Relaxed structures: C2/m TaSb2(20-1) on Imma Zn2SnO4(010) [spinel (110)]

4 cells of TaSb2(20-1) on 2 of Zn2SnO4(010), with [1-32] along [001]; the film is strained by +2.5% and −4.8% in the plane and +1.1% along its normal. The learned potential PET-MAD placed the film on the substrate, for up to three pairs of terminations. DFT then relaxed up to 6 Å on each side of the interface, with the rest of the substrate held and the rest of the film rigid, and the same atoms of each slab alone.

The interface (128 O, 48 Sb, 32 Sn, 24 Ta and 64 Zn atoms), relaxed in r2SCAN+rVV10:
296
Lattice="0 8.6596 0 -11.9688 0 0 0 0 51.84" pbc="T T F"
O -10.431 4.571 6.584
O -7.521 4.571 6.582
O -4.446 4.571 6.584
O -1.537 4.571 6.582
O -10.515 8.418 6.582
O -7.44 8.416 6.583
O -4.531 8.418 6.582
O -1.456 8.416 6.583
Zn -10.473 6.496 6.82
Zn -7.479 6.494 6.818
Zn -4.488 6.496 6.82
Zn -1.495 6.494 6.818
Zn -8.977 0.754 7.013
Zn -2.993 0.754 7.013
Zn -11.968 3.574 7.013
Zn -5.983 3.574 7.013
Sn -5.984 0.033 7.973
Sn 0 0.033 7.973
Sn -8.975 4.294 7.973
Sn -2.99 4.294 7.973
O -8.976 6.356 8.132
O -2.991 6.356 8.132
O -5.984 6.633 8.133
O 0.001 6.633 8.133
O -5.986 2.065 8.159
O -0.001 2.065 8.159
O -8.978 2.263 8.16
O -2.993 2.263 8.16
O -10.578 0.06 9.62
O -7.376 0.06 9.62
O -4.593 0.06 9.62
O -1.391 0.06 9.62
O -10.368 4.268 9.62
O -7.584 4.269 9.621
O -4.384 4.268 9.62
O -1.6 4.269 9.621
Zn -10.473 2.165 9.674
Zn -7.481 2.165 9.674
Zn -4.488 2.165 9.674
Zn -1.496 2.165 9.674
Zn -5.984 5.482 9.707
Zn 0 5.482 9.707
Zn -8.976 7.506 9.707
Zn -2.992 7.506 9.707
O -5.986 2.042 11.099
O -0.002 2.042 11.099
O -8.978 2.287 11.1
O -2.993 2.287 11.1
Sn -5.984 0 11.179
Sn 0 0 11.179
Sn -8.977 4.33 11.179
Sn -2.992 4.33 11.179
O -8.977 6.368 11.285
O -2.992 6.368 11.285
O -5.984 6.622 11.285
O 0 6.622 11.285
Zn -8.977 1.222 12.738
Zn -2.992 1.222 12.738
Zn -5.984 3.108 12.738
Zn 0 3.108 12.738
O -10.376 4.335 12.738
O -7.577 4.335 12.738
O -4.391 4.335 12.738
O -1.593 4.335 12.738
Zn -10.473 6.495 12.738
Zn -7.481 6.495 12.738
Zn -4.488 6.495 12.738
Zn -1.496 6.495 12.738
O -10.57 8.654 12.738
O -7.384 8.654 12.738
O -4.585 8.654 12.738
O -1.399 8.654 12.738
O -8.977 6.368 14.192
O -2.992 6.368 14.192
O -5.984 6.622 14.192
O 0 6.622 14.192
Sn -5.984 0 14.297
Sn 0 0 14.297
Sn -8.977 4.33 14.297
Sn -2.992 4.33 14.297
O -5.984 2.038 14.403
O 0 2.038 14.403
O -8.977 2.292 14.403
O -2.992 2.292 14.403
O -10.57 0.006 15.856
O -7.384 0.006 15.856
O -4.585 0.006 15.856
O -1.399 0.006 15.856
Zn -10.473 2.165 15.856
Zn -7.481 2.165 15.856
Zn -4.488 2.165 15.856
Zn -1.496 2.165 15.856
O -10.376 4.324 15.856
O -7.577 4.324 15.856
O -4.391 4.324 15.856
O -1.593 4.324 15.856
Zn -5.984 5.552 15.856
Zn 0 5.552 15.856
Zn -8.977 7.438 15.856
Zn -2.992 7.438 15.856
O -5.984 2.038 17.31
O 0 2.038 17.31
O -8.977 2.292 17.31
O -2.992 2.292 17.31
Sn -5.984 0 17.415
Sn 0 0 17.415
Sn -8.977 4.33 17.415
Sn -2.992 4.33 17.415
O -8.977 6.368 17.521
O -2.992 6.368 17.521
O -5.984 6.622 17.521
O 0 6.622 17.521
Zn -8.977 1.222 18.974
Zn -2.992 1.222 18.974
Zn -5.984 3.108 18.974
Zn 0 3.108 18.974
O -10.376 4.335 18.974
O -7.577 4.335 18.974
O -4.391 4.335 18.974
O -1.593 4.335 18.974
Zn -10.473 6.495 18.974
Zn -7.481 6.495 18.974
Zn -4.488 6.495 18.974
Zn -1.496 6.495 18.974
O -10.57 8.654 18.974
O -7.384 8.654 18.974
O -4.585 8.654 18.974
O -1.399 8.654 18.974
O -8.977 6.368 20.428
O -2.992 6.368 20.428
O -5.984 6.622 20.428
O 0 6.622 20.428
Sn -5.984 0 20.533
Sn 0 0 20.533
Sn -8.977 4.33 20.533
Sn -2.992 4.33 20.533
O -5.984 2.038 20.639
O 0 2.038 20.639
O -8.977 2.292 20.639
O -2.992 2.292 20.639
O -10.57 0.006 22.092
O -7.384 0.006 22.092
O -4.585 0.006 22.092
O -1.399 0.006 22.092
Zn -10.473 2.165 22.092
Zn -7.481 2.165 22.092
Zn -4.488 2.165 22.092
Zn -1.496 2.165 22.092
O -10.376 4.324 22.092
O -7.577 4.324 22.092
O -4.391 4.324 22.092
O -1.593 4.324 22.092
Zn -5.984 5.552 22.092
Zn 0 5.552 22.092
Zn -8.977 7.438 22.092
Zn -2.992 7.438 22.092
O -5.984 2.038 23.546
O 0 2.038 23.546
O -8.977 2.292 23.546
O -2.992 2.292 23.546
Sn -5.984 0 23.651
Sn 0 0 23.651
Sn -8.977 4.33 23.651
Sn -2.992 4.33 23.651
O -8.977 6.368 23.757
O -2.992 6.368 23.757
O -5.984 6.622 23.757
O 0 6.622 23.757
O -7.378 0.041 25.209
O -4.584 0.013 25.221
Zn -9.01 1.248 25.22
Zn -2.969 1.243 25.227
Zn -5.963 3.092 25.235
Zn -0.008 3.112 25.188
O -10.388 4.322 25.179
O -7.569 4.295 25.2
O -4.373 4.312 25.242
O -1.604 4.335 25.224
Zn -10.522 6.471 25.201
Zn -7.473 6.495 25.176
Zn -4.492 6.483 25.223
Zn -1.503 6.49 25.244
O -1.416 8.643 25.181
O -10.571 8.652 25.196
O -8.975 6.339 26.512
Sn -5.987 0.09 26.747
Sn -0.017 0.054 26.729
Sn -9 4.303 26.723
O -3.044 6.325 26.672
O -0.028 6.643 26.694
O -6.012 6.661 26.688
O -0.014 2.079 26.821
Sn -2.954 4.273 26.809
O -9.05 2.28 26.921
O -5.906 2.105 26.993
O -2.953 2.234 26.953
Zn -9.017 7.615 27.963
Zn -5.934 5.254 28.069
O -7.429 0.203 28.229
O -7.547 4.201 28.216
Zn -3.062 7.56 28.2
O -1.43 8.624 28.234
O -10.316 4.544 28.318
O -10.595 8.626 28.27
Zn -1.509 2.207 28.42
Zn -10.51 2.286 28.393
O -4.321 4.178 28.355
O -4.778 8.552 28.423
Zn -4.47 2.047 28.507
Zn -7.534 2.178 28.466
O -1.674 4.407 28.46
Zn -0.053 5.611 28.463
O -8.059 6.626 29.303
O -0.002 1.923 29.581
Sn -6.346 7.716 29.642
Sn -8.852 4.777 29.773
Sn -0.064 8.537 29.775
O -3.043 1.999 29.886
O -8.998 2.662 29.86
Sn -3.12 4.703 29.999
O -5.556 5.837 29.989
O -2.905 6.767 29.963
O -11.899 6.566 30.229
O -6.018 2.204 30.387
Sb -3.269 1.867 31.893
Sb -0.348 3.896 31.868
Sb -9.017 2.593 32.045
Sb -5.926 5.113 32.001
Sb -2.886 7.113 32.041
Sb -9.43 6.154 32.139
Ta -6.123 2.389 32.2
Sb -6.57 8.343 32.232
Sb -11.881 0.59 32.362
Ta -3.178 4.46 32.829
Ta -0.202 6.533 32.841
Ta -9.22 0.061 33.1
Ta -4.426 0.134 33.951
Ta -1.381 2.278 34.056
Ta -10.402 4.403 34.071
Ta -7.393 6.537 34.116
Sb -7.588 3.822 34.55
Sb -4.62 6.086 34.648
Sb -1.677 8.234 34.654
Sb -10.627 1.784 34.762
Sb -4.143 2.74 34.935
Sb -1.16 4.908 35.005
Sb -7.168 0.582 35.101
Sb -10.166 7.035 35.11
Sb -4.535 0.214 37.036
Sb -1.543 2.379 37.036
Sb -10.52 4.544 37.036
Sb -7.527 6.709 37.036
Sb -10.047 1.199 37.358
Sb -7.055 3.364 37.358
Sb -4.063 5.529 37.358
Sb -1.071 7.693 37.358
Ta -7.288 0.686 38.006
Ta -4.296 2.851 38.006
Ta -1.304 5.016 38.006
Ta -10.28 7.181 38.006
Ta -2.52 0.705 39.176
Ta -11.496 2.87 39.176
Ta -8.504 5.035 39.176
Ta -5.512 7.2 39.176
Sb -11.732 0.189 39.826
Sb -8.74 2.354 39.826
Sb -5.748 4.519 39.826
Sb -2.756 6.684 39.826
Sb -5.276 1.177 40.148
Sb -2.284 3.342 40.148
Sb -11.261 5.507 40.148
Sb -8.269 7.672 40.148
Sb -2.655 0.81 42.091
Sb -11.632 2.975 42.091
Sb -8.64 5.139 42.091
Sb -5.648 7.304 42.091
Sb -8.144 1.819 42.518
Sb -5.152 3.984 42.518
Sb -2.16 6.149 42.518
Sb -11.136 8.314 42.518
Ta -5.406 1.289 43.067
Ta -2.414 3.454 43.067
Ta -11.39 5.619 43.067
Ta -8.398 7.784 43.067
Ta -0.674 1.354 44.167
Ta -9.651 3.518 44.167
Ta -6.659 5.683 44.167
Ta -3.667 7.848 44.167
Sb -9.851 0.801 45.08
Sb -6.859 2.966 45.08
Sb -3.867 5.13 45.08
Sb -0.875 7.295 45.08
Sb -3.402 1.767 45.283
Sb -0.41 3.932 45.283
Sb -9.387 6.097 45.283
Sb -6.394 8.261 45.283

The strained slab of C2/m TaSb2(20-1) alone (48 Sb and 24 Ta atoms), relaxed in r2SCAN+rVV10:
72
Lattice="0 8.6596 0 -11.9688 0 0 0 0 26.88" pbc="T T F"
Sb -3.368 1.681 6.792
Sb -0.376 3.846 6.792
Sb -9.352 6.011 6.792
Sb -6.36 8.177 6.792
Sb -11.896 0.489 6.876
Sb -8.905 2.655 6.875
Sb -5.912 4.819 6.875
Sb -2.92 6.984 6.876
Ta -6.121 2.142 7.818
Ta -3.129 4.306 7.817
Ta -0.137 6.471 7.817
Ta -9.114 8.636 7.817
Ta -4.406 0.031 8.938
Ta -1.414 2.196 8.938
Ta -10.391 4.361 8.938
Ta -7.399 6.526 8.938
Sb -10.626 1.662 9.471
Sb -7.634 3.827 9.471
Sb -4.642 5.992 9.471
Sb -1.649 8.157 9.471
Sb -7.159 0.516 9.908
Sb -4.167 2.68 9.908
Sb -1.175 4.846 9.908
Sb -10.151 7.01 9.908
Sb -4.549 0.152 11.89
Sb -1.556 2.317 11.89
Sb -10.533 4.481 11.89
Sb -7.541 6.646 11.89
Sb -10.061 1.136 12.212
Sb -7.069 3.301 12.212
Sb -4.076 5.466 12.212
Sb -1.084 7.631 12.212
Ta -7.302 0.624 12.86
Ta -4.309 2.789 12.86
Ta -1.317 4.954 12.86
Ta -10.294 7.119 12.86
Ta -2.533 0.643 14.03
Ta -11.51 2.808 14.03
Ta -8.518 4.972 14.03
Ta -5.525 7.137 14.03
Sb -11.746 0.127 14.68
Sb -8.754 2.292 14.68
Sb -5.761 4.457 14.68
Sb -2.769 6.622 14.68
Sb -5.29 1.115 15.002
Sb -2.298 3.28 15.002
Sb -11.274 5.444 15.002
Sb -8.282 7.609 15.002
Sb -2.669 0.747 16.945
Sb -11.646 2.912 16.945
Sb -8.653 5.077 16.945
Sb -5.661 7.242 16.945
Sb -8.158 1.757 17.372
Sb -5.165 3.922 17.372
Sb -2.173 6.087 17.372
Sb -11.15 8.251 17.372
Ta -5.42 1.226 17.921
Ta -2.427 3.391 17.921
Ta -11.404 5.556 17.921
Ta -8.412 7.721 17.921
Ta -0.688 1.291 19.02
Ta -9.665 3.456 19.02
Ta -6.672 5.621 19.02
Ta -3.68 7.786 19.02
Sb -9.865 0.738 19.934
Sb -6.873 2.903 19.934
Sb -3.881 5.068 19.934
Sb -0.888 7.233 19.934
Sb -3.416 1.704 20.137
Sb -0.423 3.869 20.137
Sb -9.4 6.034 20.137
Sb -6.408 8.199 20.137

The interface (128 O, 48 Sb, 32 Sn, 24 Ta and 64 Zn atoms), relaxed in r2SCAN+rVV10:
296
Lattice="0 8.6596 0 -11.9688 0 0 0 0 53.76" pbc="T T F"
O -11.963 2.157 7.443
O -8.974 2.173 7.438
O -5.979 2.157 7.443
O -2.989 2.173 7.438
O -8.975 6.004 7.533
O -2.99 6.004 7.533
O -11.964 6.984 7.536
O -5.98 6.984 7.536
Sn -11.966 0.271 7.68
Sn -5.982 0.271 7.68
Sn -8.976 4.059 7.679
Sn -2.991 4.059 7.679
Zn -10.467 6.497 8.919
Zn -7.476 6.492 8.917
Zn -4.483 6.497 8.919
Zn -1.492 6.492 8.917
O -10.53 0.024 9.156
O -7.42 0.022 9.153
O -4.546 0.024 9.156
O -1.435 0.022 9.153
Zn -8.974 1.258 9.172
Zn -2.99 1.258 9.172
Zn -5.984 3.07 9.175
Zn 0.001 3.07 9.175
O -10.412 4.306 9.154
O -7.54 4.306 9.155
O -4.428 4.306 9.154
O -1.555 4.306 9.155
O -8.978 6.412 10.471
O -2.993 6.412 10.471
O -5.986 6.577 10.471
O -0.001 6.577 10.471
Sn -8.976 4.396 10.695
Sn -2.992 4.396 10.695
Sn -5.984 8.593 10.694
Sn 0 8.593 10.694
O -5.984 1.984 10.81
O 0 1.984 10.81
O -8.976 2.345 10.807
O -2.991 2.345 10.807
Zn -10.47 2.163 12.225
Zn -7.478 2.166 12.226
Zn -4.486 2.163 12.225
Zn -1.494 2.166 12.226
O -10.379 4.351 12.235
O -7.573 4.352 12.236
O -4.394 4.351 12.235
O -1.589 4.352 12.236
Zn -5.984 5.582 12.194
Zn 0.001 5.582 12.194
Zn -8.976 7.408 12.195
Zn -2.992 7.408 12.195
O -10.567 8.638 12.235
O -7.386 8.639 12.235
O -4.582 8.638 12.235
O -1.402 8.639 12.235
O -5.984 2.038 13.678
O 0 2.038 13.678
O -8.977 2.292 13.678
O -2.992 2.292 13.678
Sn -5.984 0 13.783
Sn 0 0 13.783
Sn -8.977 4.33 13.783
Sn -2.992 4.33 13.783
O -8.977 6.368 13.889
O -2.992 6.368 13.889
O -5.984 6.622 13.889
O 0 6.622 13.889
Zn -8.977 1.222 15.342
Zn -2.992 1.222 15.342
Zn -5.984 3.108 15.342
Zn 0 3.108 15.342
O -10.376 4.335 15.342
O -7.577 4.335 15.342
O -4.391 4.335 15.342
O -1.593 4.335 15.342
Zn -10.473 6.495 15.342
Zn -7.481 6.495 15.342
Zn -4.488 6.495 15.342
Zn -1.496 6.495 15.342
O -10.57 8.654 15.342
O -7.384 8.654 15.342
O -4.585 8.654 15.342
O -1.399 8.654 15.342
O -8.977 6.368 16.796
O -2.992 6.368 16.796
O -5.984 6.622 16.796
O 0 6.622 16.796
Sn -5.984 0 16.901
Sn 0 0 16.901
Sn -8.977 4.33 16.901
Sn -2.992 4.33 16.901
O -5.984 2.038 17.007
O 0 2.038 17.007
O -8.977 2.292 17.007
O -2.992 2.292 17.007
O -10.57 0.006 18.46
O -7.384 0.006 18.46
O -4.585 0.006 18.46
O -1.399 0.006 18.46
Zn -10.473 2.165 18.46
Zn -7.481 2.165 18.46
Zn -4.488 2.165 18.46
Zn -1.496 2.165 18.46
O -10.376 4.324 18.46
O -7.577 4.324 18.46
O -4.391 4.324 18.46
O -1.593 4.324 18.46
Zn -5.984 5.552 18.46
Zn 0 5.552 18.46
Zn -8.977 7.438 18.46
Zn -2.992 7.438 18.46
O -5.984 2.038 19.914
O 0 2.038 19.914
O -8.977 2.292 19.914
O -2.992 2.292 19.914
Sn -5.984 0 20.019
Sn 0 0 20.019
Sn -8.977 4.33 20.019
Sn -2.992 4.33 20.019
O -8.977 6.368 20.125
O -2.992 6.368 20.125
O -5.984 6.622 20.125
O 0 6.622 20.125
Zn -8.977 1.222 21.578
Zn -2.992 1.222 21.578
Zn -5.984 3.108 21.578
Zn 0 3.108 21.578
O -10.376 4.335 21.578
O -7.577 4.335 21.578
O -4.391 4.335 21.578
O -1.593 4.335 21.578
Zn -10.473 6.495 21.578
Zn -7.481 6.495 21.578
Zn -4.488 6.495 21.578
Zn -1.496 6.495 21.578
O -10.57 8.654 21.578
O -7.384 8.654 21.578
O -4.585 8.654 21.578
O -1.399 8.654 21.578
O -8.977 6.368 23.032
O -2.992 6.368 23.032
O -5.984 6.622 23.032
O 0 6.622 23.032
Sn -5.984 0 23.137
Sn 0 0 23.137
Sn -8.977 4.33 23.137
Sn -2.992 4.33 23.137
O -5.984 2.038 23.243
O 0 2.038 23.243
O -8.977 2.292 23.243
O -2.992 2.292 23.243
O -10.57 0.006 24.696
O -7.384 0.006 24.696
O -4.585 0.006 24.696
O -1.399 0.006 24.696
Zn -10.473 2.165 24.696
Zn -7.481 2.165 24.696
Zn -4.488 2.165 24.696
Zn -1.496 2.165 24.696
O -10.376 4.324 24.696
O -7.577 4.324 24.696
O -4.391 4.324 24.696
O -1.593 4.324 24.696
Zn -5.984 5.552 24.696
Zn 0 5.552 24.696
Zn -8.977 7.438 24.696
Zn -2.992 7.438 24.696
O -5.981 2.04 26.142
O 0.001 2.049 26.14
O -8.975 2.291 26.127
O -2.99 2.291 26.157
Sn -5.98 0.009 26.263
Sn -0.007 0.013 26.254
Sn -8.978 4.323 26.258
Sn -2.993 4.322 26.268
O -8.982 6.366 26.345
O -2.994 6.359 26.332
O -5.986 6.628 26.341
O -0.007 6.63 26.334
Zn -8.98 1.166 27.727
Zn -10.487 6.489 27.75
Zn -4.508 6.479 27.749
Zn -1.498 6.504 27.746
Zn -2.992 1.206 27.794
Zn -5.986 3.164 27.755
Zn -0.013 3.162 27.76
O -10.379 4.361 27.802
O -7.598 4.362 27.817
O -4.382 4.357 27.815
Zn -7.493 6.492 27.76
O -10.59 8.64 27.81
O -7.378 8.626 27.806
O -4.59 8.632 27.84
O -1.4 8.647 27.793
O -1.616 4.359 27.858
O -9.003 6.366 29.249
O -3.001 6.401 29.18
O -11.962 6.611 29.208
O -6.018 6.605 29.239
O -9.023 2.289 29.336
O -5.958 2.019 29.37
O -0.094 2.063 29.4
Sn -9.013 4.345 29.428
Sn -5.996 8.619 29.433
Sn -0.01 8.637 29.417
O -3.017 2.334 29.471
Sn -3.002 4.402 29.463
Zn -3.007 7.755 30.485
Zn -7.504 2.155 30.648
Zn -6.072 5.277 30.617
Zn -9.012 7.724 30.573
Zn -10.517 2.162 30.656
Zn -11.92 5.455 30.731
O -1.463 0.071 30.774
O -10.524 0.224 30.841
O -7.476 0.189 30.806
Zn -1.531 2.141 30.763
Zn -4.549 2.224 30.756
O -10.505 4.13 30.832
O -7.568 4.083 30.822
O -4.456 4.317 30.828
O -4.588 0.074 30.93
O -1.604 4.396 31.057
Sb -2.317 4.968 33.135
Sb -7.758 5.93 33.069
Sb -11.314 7.032 33.056
Sb -5.269 2.719 33.215
Sb -8.262 0.674 33.283
Sb -1.793 1.587 33.274
Sb -4.751 8.076 33.255
Sb -10.688 3.704 33.35
Ta -11.048 0.998 34.09
Ta -7.967 3.284 34.099
Ta -5.077 5.389 34.066
Ta -2.027 7.571 34.062
Ta -3.26 3.239 35.225
Ta -0.268 5.366 35.222
Ta -9.265 7.553 35.21
Ta -6.237 1.052 35.274
Sb -3.496 0.549 35.842
Sb -0.527 2.683 35.812
Sb -9.469 4.895 35.836
Sb -6.535 7.017 35.799
Sb -9.027 1.565 36.197
Sb -6.012 3.727 36.221
Sb -3.041 5.896 36.154
Sb -0.038 8.02 36.198
Sb -6.398 1.185 38.199
Sb -3.405 3.349 38.199
Sb -0.413 5.514 38.199
Sb -9.39 7.679 38.199
Sb -2.933 0.004 38.521
Sb -11.91 2.169 38.521
Sb -8.918 4.334 38.521
Sb -5.925 6.499 38.521
Ta -9.151 1.657 39.169
Ta -6.159 3.822 39.169
Ta -3.166 5.987 39.169
Ta -0.174 8.152 39.169
Ta -4.382 1.676 40.339
Ta -1.39 3.841 40.339
Ta -10.367 6.005 40.339
Ta -7.375 8.17 40.339
Sb -1.626 1.16 40.989
Sb -10.603 3.325 40.989
Sb -7.611 5.49 40.989
Sb -4.618 7.655 40.989
Sb -7.139 2.148 41.311
Sb -4.147 4.313 41.311
Sb -1.154 6.478 41.311
Sb -10.131 8.643 41.311
Sb -4.518 1.78 43.255
Sb -1.526 3.945 43.255
Sb -10.502 6.11 43.255
Sb -7.51 8.275 43.255
Sb -1.03 0.625 43.681
Sb -10.007 2.79 43.681
Sb -7.014 4.955 43.681
Sb -4.022 7.12 43.681
Ta -10.261 0.095 44.23
Ta -7.269 2.26 44.23
Ta -4.276 4.425 44.23
Ta -1.284 6.589 44.23
Ta -5.529 0.16 45.33
Ta -2.537 2.324 45.33
Ta -11.514 4.489 45.33
Ta -8.521 6.654 45.33
Sb -11.714 1.771 46.244
Sb -8.722 3.936 46.244
Sb -5.729 6.101 46.244
Sb -2.737 8.266 46.244
Sb -8.257 0.573 46.446
Sb -5.265 2.738 46.446
Sb -2.272 4.902 46.446
Sb -11.249 7.067 46.446
